Relaxed structures from a DFT study of the reaction I* + H* → HI(g) (recombinative desorption) at the two atoms of one dimer (Si-I and Si-H) on otherwise clean Si(001)-2×1

They can include metastable forms and reference structures, such as a clean host or a free molecule. Learned potentials proposed many of the starting structures, and made any amorphous part.

A slab (H33ISi112), relaxed in r2SCAN+rVV10 with the first 64 atoms held:
146
Lattice="15.3748 0 0 0 15.3748 0 0 0 25" pbc="T T F"
H 1.922 0.789 6
H 5.766 0.789 6
H 9.609 0.789 6
H 13.453 0.789 6
H 1.922 3.055 6
H 5.766 3.055 6
H 9.609 3.055 6
H 13.453 3.055 6
H 1.922 4.633 6
H 5.766 4.633 6
H 9.609 4.633 6
H 13.453 4.633 6
H 1.922 6.899 6
H 5.766 6.899 6
H 9.609 6.899 6
H 13.453 6.899 6
H 1.922 8.476 6
H 5.766 8.476 6
H 9.609 8.476 6
H 13.453 8.476 6
H 1.922 10.742 6
H 5.766 10.742 6
H 9.609 10.742 6
H 13.453 10.742 6
H 1.922 12.32 6
H 5.766 12.32 6
H 9.609 12.32 6
H 13.453 12.32 6
H 1.922 14.586 6
H 5.766 14.586 6
H 9.609 14.586 6
H 13.453 14.586 6
Si 1.922 1.922 6.968
Si 5.766 1.922 6.968
Si 9.609 1.922 6.968
Si 13.453 1.922 6.968
Si 1.922 5.766 6.968
Si 5.766 5.766 6.968
Si 9.609 5.766 6.968
Si 13.453 5.766 6.968
Si 1.922 9.609 6.968
Si 5.766 9.609 6.968
Si 9.609 9.609 6.968
Si 13.453 9.609 6.968
Si 1.922 13.453 6.968
Si 5.766 13.453 6.968
Si 9.609 13.453 6.968
Si 13.453 13.453 6.968
Si 0 1.922 8.327
Si 3.844 1.922 8.327
Si 7.687 1.922 8.327
Si 11.531 1.922 8.327
Si 0 5.766 8.327
Si 3.844 5.766 8.327
Si 7.687 5.766 8.327
Si 11.531 5.766 8.327
Si 0 9.609 8.327
Si 3.844 9.609 8.327
Si 7.687 9.609 8.327
Si 11.531 9.609 8.327
Si 0 13.453 8.327
Si 3.844 13.453 8.327
Si 7.687 13.453 8.327
Si 11.531 13.453 8.327
Si 3.861 0 9.688
Si 7.623 0 9.683
Si 11.544 0 9.687
Si 15.31 0 9.682
Si 3.903 3.841 9.679
Si 7.673 3.843 9.687
Si 11.589 3.844 9.687
Si 15.355 3.844 9.686
Si 3.859 7.687 9.684
Si 7.629 7.687 9.678
Si 11.561 7.687 9.677
Si 15.313 7.687 9.682
Si 3.903 11.533 9.679
Si 7.673 11.532 9.687
Si 11.589 11.53 9.687
Si 15.355 11.531 9.686
Si 1.889 0 10.94
Si 9.574 0 10.945
Si 1.951 3.844 10.939
Si 1.891 7.687 10.943
Si 9.592 7.687 10.92
Si 1.951 11.531 10.939
Si 9.635 3.847 10.956
Si 9.635 11.528 10.955
Si 5.739 0 11.147
Si 13.424 0 11.142
Si 5.79 3.834 11.133
Si 13.478 3.847 11.145
Si 5.741 7.687 11.132
Si 13.431 7.687 11.144
Si 5.789 11.54 11.133
Si 13.478 11.528 11.145
Si 1.922 1.922 12.266
Si 9.607 1.92 12.279
Si 1.924 5.764 12.269
Si 9.648 5.782 12.255
Si 1.924 9.611 12.268
Si 9.649 9.593 12.255
Si 1.922 13.452 12.266
Si 9.607 13.455 12.28
Si 13.455 1.921 12.55
Si 5.748 5.76 12.529
Si 5.747 9.615 12.529
Si 13.455 13.453 12.549
Si 5.767 1.921 12.558
Si 13.448 5.766 12.556
Si 13.448 9.608 12.556
Si 5.767 13.453 12.558
Si 7.793 5.792 13.737
Si 7.793 9.582 13.736
Si 0.107 1.815 13.802
Si 7.793 1.804 13.822
Si 3.735 2.029 13.804
Si 11.43 2.022 13.809
Si 3.737 5.655 13.806
Si 11.413 5.717 13.802
Si 0.106 5.872 13.8
Si 0.107 9.501 13.8
Si 3.736 9.721 13.806
Si 11.413 9.658 13.802
Si 3.736 13.346 13.805
Si 11.43 13.354 13.809
Si 0.107 13.558 13.803
Si 7.793 13.57 13.823
Si 2.846 0 14.535
Si 0.993 3.845 14.536
Si 8.725 3.81 14.541
Si 2.861 7.688 14.54
Si 0.993 11.529 14.537
Si 8.724 11.564 14.541
Si 10.543 0 14.552
Si 8.468 7.687 14.962
Si 10.875 7.688 14.988
Si 10.935 3.863 15.229
Si 10.935 11.512 15.229
Si 0.624 -0.001 15.261
Si 8.317 0 15.284
Si 3.217 3.842 15.267
Si 0.636 7.686 15.256
Si 3.218 11.534 15.268
H 11.337 7.688 16.406
I 7.42 7.688 17.205

A slab (H33ISi112), relaxed in r2SCAN+rVV10 with the first 64 atoms held:
146
Lattice="15.3748 0 0 0 15.3748 0 0 0 25" pbc="T T F"
H 1.922 0.789 6
H 5.766 0.789 6
H 9.609 0.789 6
H 13.453 0.789 6
H 1.922 3.055 6
H 5.766 3.055 6
H 9.609 3.055 6
H 13.453 3.055 6
H 1.922 4.633 6
H 5.766 4.633 6
H 9.609 4.633 6
H 13.453 4.633 6
H 1.922 6.899 6
H 5.766 6.899 6
H 9.609 6.899 6
H 13.453 6.899 6
H 1.922 8.476 6
H 5.766 8.476 6
H 9.609 8.476 6
H 13.453 8.476 6
H 1.922 10.742 6
H 5.766 10.742 6
H 9.609 10.742 6
H 13.453 10.742 6
H 1.922 12.32 6
H 5.766 12.32 6
H 9.609 12.32 6
H 13.453 12.32 6
H 1.922 14.586 6
H 5.766 14.586 6
H 9.609 14.586 6
H 13.453 14.586 6
Si 1.922 1.922 6.968
Si 5.766 1.922 6.968
Si 9.609 1.922 6.968
Si 13.453 1.922 6.968
Si 1.922 5.766 6.968
Si 5.766 5.766 6.968
Si 9.609 5.766 6.968
Si 13.453 5.766 6.968
Si 1.922 9.609 6.968
Si 5.766 9.609 6.968
Si 9.609 9.609 6.968
Si 13.453 9.609 6.968
Si 1.922 13.453 6.968
Si 5.766 13.453 6.968
Si 9.609 13.453 6.968
Si 13.453 13.453 6.968
Si 0 1.922 8.327
Si 3.844 1.922 8.327
Si 7.687 1.922 8.327
Si 11.531 1.922 8.327
Si 0 5.766 8.327
Si 3.844 5.766 8.327
Si 7.687 5.766 8.327
Si 11.531 5.766 8.327
Si 0 9.609 8.327
Si 3.844 9.609 8.327
Si 7.687 9.609 8.327
Si 11.531 9.609 8.327
Si 0 13.453 8.327
Si 3.844 13.453 8.327
Si 7.687 13.453 8.327
Si 11.531 13.453 8.327
Si 3.908 0 9.681
Si 7.674 0 9.686
Si 11.596 0 9.683
Si 15.357 0 9.689
Si 3.861 3.843 9.684
Si 7.63 3.845 9.687
Si 11.547 3.842 9.686
Si 15.314 3.842 9.681
Si 3.905 7.687 9.681
Si 7.66 7.687 9.678
Si 11.591 7.687 9.678
Si 15.359 7.687 9.687
Si 3.861 11.532 9.684
Si 7.63 11.53 9.687
Si 11.547 11.533 9.686
Si 15.314 11.533 9.681
Si 1.955 0.001 10.942
Si 9.644 0 10.943
Si 1.893 3.844 10.941
Si 1.953 7.688 10.944
Si 9.63 7.688 10.923
Si 1.893 11.531 10.94
Si 9.586 3.846 10.954
Si 9.586 11.528 10.954
Si 5.794 0 11.139
Si 13.479 0 11.149
Si 5.737 3.846 11.139
Si 13.427 3.835 11.137
Si 5.786 7.688 11.141
Si 13.476 7.687 11.138
Si 5.737 11.529 11.14
Si 13.427 11.54 11.137
Si 1.925 1.923 12.269
Si 9.609 1.919 12.277
Si 1.924 5.765 12.271
Si 9.58 5.78 12.257
Si 1.924 9.611 12.271
Si 9.58 9.595 12.258
Si 1.923 13.452 12.267
Si 9.608 13.455 12.277
Si 5.762 1.922 12.544
Si 5.764 5.764 12.548
Si 13.464 5.759 12.538
Si 5.764 9.611 12.548
Si 13.464 9.616 12.537
Si 5.762 13.453 12.546
Si 13.449 1.922 12.562
Si 13.449 13.453 12.562
Si 3.741 1.82 13.805
Si 11.419 1.805 13.824
Si 0.11 2.027 13.806
Si 7.785 2.023 13.803
Si 0.108 5.654 13.805
Si 7.799 5.698 13.781
Si 11.42 5.801 13.761
Si 3.741 5.875 13.807
Si 3.741 9.502 13.807
Si 11.421 9.574 13.76
Si 0.108 9.722 13.805
Si 7.8 9.677 13.783
Si 0.11 13.345 13.806
Si 7.785 13.348 13.804
Si 3.739 13.558 13.803
Si 11.419 13.57 13.823
Si 1.002 -0.001 14.537
Si 2.857 3.847 14.543
Si 10.477 3.811 14.538
Si 0.991 7.687 14.531
Si 2.854 11.53 14.54
Si 10.478 11.563 14.538
Si 8.664 15.373 14.549
Si 8.336 7.687 14.93
Si 10.742 7.687 15.006
Si 8.264 3.862 15.235
Si 8.266 11.511 15.239
Si 3.225 0 15.261
Si 10.889 0 15.283
Si 0.631 3.841 15.266
Si 3.211 7.689 15.264
Si 0.629 11.533 15.271
H 11.275 7.689 16.397
I 7.404 7.685 17.222
